Relaxed structures from a DFT study of CH3C(O)NCH adsorbed on Ru(0001)

They can include metastable forms and reference structures, such as a clean host or a free molecule. Learned potentials proposed many of the starting structures, and made any amorphous part.

A slab (C3H4NORu64), relaxed in rev-vdW-DF2 with the first 32 atoms held:
73
Lattice="10.8425 0 0 -5.4212 9.3898 0 0 0 25" pbc="T T F"
Ru 0 1.565 6
Ru 2.711 1.565 6
Ru 5.421 1.565 6
Ru 8.132 1.565 6
Ru -1.355 3.912 6
Ru 1.355 3.912 6
Ru 4.066 3.912 6
Ru 6.777 3.912 6
Ru -2.711 6.26 6
Ru 0 6.26 6
Ru 2.711 6.26 6
Ru 5.421 6.26 6
Ru -4.066 8.607 6
Ru -1.355 8.607 6
Ru 1.355 8.607 6
Ru 4.066 8.607 6
Ru 1.355 0.783 8.138
Ru 4.066 0.783 8.138
Ru 6.777 0.783 8.138
Ru 9.487 0.783 8.138
Ru 0 3.13 8.138
Ru 2.711 3.13 8.138
Ru 5.421 3.13 8.138
Ru 8.132 3.13 8.138
Ru -1.355 5.477 8.138
Ru 1.355 5.477 8.138
Ru 4.066 5.477 8.138
Ru 6.777 5.477 8.138
Ru -2.711 7.825 8.138
Ru 0 7.825 8.138
Ru 2.711 7.825 8.138
Ru 5.421 7.825 8.138
Ru 4.073 8.585 10.233
Ru 0.011 1.556 10.263
Ru 2.715 1.564 10.27
Ru 5.435 1.56 10.274
Ru 8.143 1.555 10.263
Ru -1.348 3.913 10.257
Ru 1.369 3.914 10.265
Ru 4.072 3.903 10.274
Ru 6.78 3.905 10.267
Ru -2.704 6.255 10.27
Ru 0.009 6.26 10.268
Ru 2.714 6.252 10.27
Ru 5.433 6.253 10.274
Ru -4.06 8.603 10.271
Ru -1.35 8.602 10.261
Ru 1.367 8.605 10.277
Ru 1.374 0.769 12.331
Ru 4.063 0.781 12.331
Ru 6.741 0.759 12.34
Ru 2.711 3.127 12.329
Ru 5.409 3.128 12.333
Ru 1.386 5.496 12.325
Ru 4.074 5.474 12.332
Ru 6.758 5.48 12.325
Ru -2.724 7.845 12.323
Ru 0.013 7.848 12.32
Ru 2.71 7.808 12.324
Ru 5.418 7.835 12.324
Ru 9.509 0.764 12.392
Ru 0.001 3.129 12.351
Ru 8.119 3.138 12.409
Ru -1.339 5.51 12.382
C 8.896 1.82 14.013
N -1.335 3.068 14.036
O -1.319 5.277 14.536
H 8.289 1.53 14.883
C -1.445 4.097 14.949
C -1.681 3.787 16.388
H 8.157 3.349 16.506
H -0.954 3.043 16.746
H -1.616 4.704 16.982

A slab (C3H4NORu64), relaxed in rev-vdW-DF2 with the first 32 atoms held:
73
Lattice="10.8425 0 0 -5.4212 9.3898 0 0 0 25" pbc="T T F"
Ru 0 1.565 6
Ru 2.711 1.565 6
Ru 5.421 1.565 6
Ru 8.132 1.565 6
Ru -1.355 3.912 6
Ru 1.355 3.912 6
Ru 4.066 3.912 6
Ru 6.777 3.912 6
Ru -2.711 6.26 6
Ru 0 6.26 6
Ru 2.711 6.26 6
Ru 5.421 6.26 6
Ru -4.066 8.607 6
Ru -1.355 8.607 6
Ru 1.355 8.607 6
Ru 4.066 8.607 6
Ru 1.355 0.783 8.138
Ru 4.066 0.783 8.138
Ru 6.777 0.783 8.138
Ru 9.487 0.783 8.138
Ru 0 3.13 8.138
Ru 2.711 3.13 8.138
Ru 5.421 3.13 8.138
Ru 8.132 3.13 8.138
Ru -1.355 5.477 8.138
Ru 1.355 5.477 8.138
Ru 4.066 5.477 8.138
Ru 6.777 5.477 8.138
Ru -2.711 7.825 8.138
Ru 0 7.825 8.138
Ru 2.711 7.825 8.138
Ru 5.421 7.825 8.138
Ru 5.436 6.254 10.238
Ru 0.003 1.561 10.267
Ru 2.717 1.565 10.271
Ru 5.422 1.553 10.274
Ru 8.143 1.56 10.268
Ru -1.351 3.912 10.269
Ru 1.361 3.912 10.265
Ru 4.071 3.911 10.27
Ru 6.778 3.909 10.258
Ru -2.714 6.255 10.275
Ru 0.008 6.258 10.268
Ru 2.721 6.251 10.281
Ru -4.064 8.6 10.286
Ru -1.345 8.608 10.271
Ru 1.359 8.601 10.277
Ru 4.071 8.604 10.276
Ru 1.357 0.835 12.32
Ru 4.075 0.8 12.325
Ru 6.785 0.785 12.326
Ru 9.473 0.801 12.328
Ru 0.004 3.134 12.329
Ru 2.713 3.133 12.329
Ru 5.425 3.079 12.322
Ru 8.125 3.144 12.331
Ru -1.352 5.452 12.326
Ru 1.354 5.477 12.335
Ru 0.02 7.818 12.324
Ru 2.671 7.842 12.33
Ru 6.846 5.418 12.395
Ru 4.026 5.465 12.37
Ru -2.689 7.82 12.368
Ru 5.391 7.902 12.403
C 5.556 6.206 13.747
H 4.678 5.512 14.152
O -2.953 7.756 14.438
N 5.567 7.342 14.531
C -4.149 8.065 14.794
H 1.7 0.697 15.376
C -4.32 9.232 15.723
H 0.048 0.12 15.825
H -3.925 8.937 16.709

A slab (C3H4NORu64), relaxed in rev-vdW-DF2 with the first 32 atoms held:
73
Lattice="10.8425 0 0 -5.4212 9.3898 0 0 0 25" pbc="T T F"
Ru 0 1.565 6
Ru 2.711 1.565 6
Ru 5.421 1.565 6
Ru 8.132 1.565 6
Ru -1.355 3.912 6
Ru 1.355 3.912 6
Ru 4.066 3.912 6
Ru 6.777 3.912 6
Ru -2.711 6.26 6
Ru 0 6.26 6
Ru 2.711 6.26 6
Ru 5.421 6.26 6
Ru -4.066 8.607 6
Ru -1.355 8.607 6
Ru 1.355 8.607 6
Ru 4.066 8.607 6
Ru 1.355 0.783 8.138
Ru 4.066 0.783 8.138
Ru 6.777 0.783 8.138
Ru 9.487 0.783 8.138
Ru 0 3.13 8.138
Ru 2.711 3.13 8.138
Ru 5.421 3.13 8.138
Ru 8.132 3.13 8.138
Ru -1.355 5.477 8.138
Ru 1.355 5.477 8.138
Ru 4.066 5.477 8.138
Ru 6.777 5.477 8.138
Ru -2.711 7.825 8.138
Ru 0 7.825 8.138
Ru 2.711 7.825 8.138
Ru 5.421 7.825 8.138
Ru -4.067 8.61 10.235
Ru 0.01 1.562 10.271
Ru 2.716 1.559 10.263
Ru 5.433 1.562 10.265
Ru 8.14 1.552 10.271
Ru -1.343 3.91 10.263
Ru 1.357 3.909 10.268
Ru 4.076 3.908 10.268
Ru 6.778 3.921 10.276
Ru -2.702 6.258 10.261
Ru 0.001 6.253 10.279
Ru 2.722 6.252 10.276
Ru 5.427 6.251 10.27
Ru -1.348 8.604 10.262
Ru 1.366 8.6 10.276
Ru 4.067 8.603 10.273
Ru 1.368 0.771 12.327
Ru 4.074 0.8 12.325
Ru 6.777 0.767 12.322
Ru 9.508 0.769 12.329
Ru 0.017 3.124 12.33
Ru 2.713 3.125 12.33
Ru 5.406 3.118 12.326
Ru 8.139 3.078 12.316
Ru 1.369 5.464 12.334
Ru 4.076 5.468 12.333
Ru 0.037 7.834 12.33
Ru 2.725 7.815 12.335
Ru 5.411 7.83 12.324
Ru -1.348 5.471 12.437
Ru 6.789 5.46 12.396
Ru -2.696 7.875 12.372
C -2.157 6.835 13.998
N -2.779 5.609 14.108
H 7.966 2.856 14.672
H -1.607 7.18 14.885
H 6.449 3.625 15.197
C 7.523 3.546 15.424
C -2.663 4.892 15.371
O -2.094 5.406 16.31
H 7.672 3.106 16.416
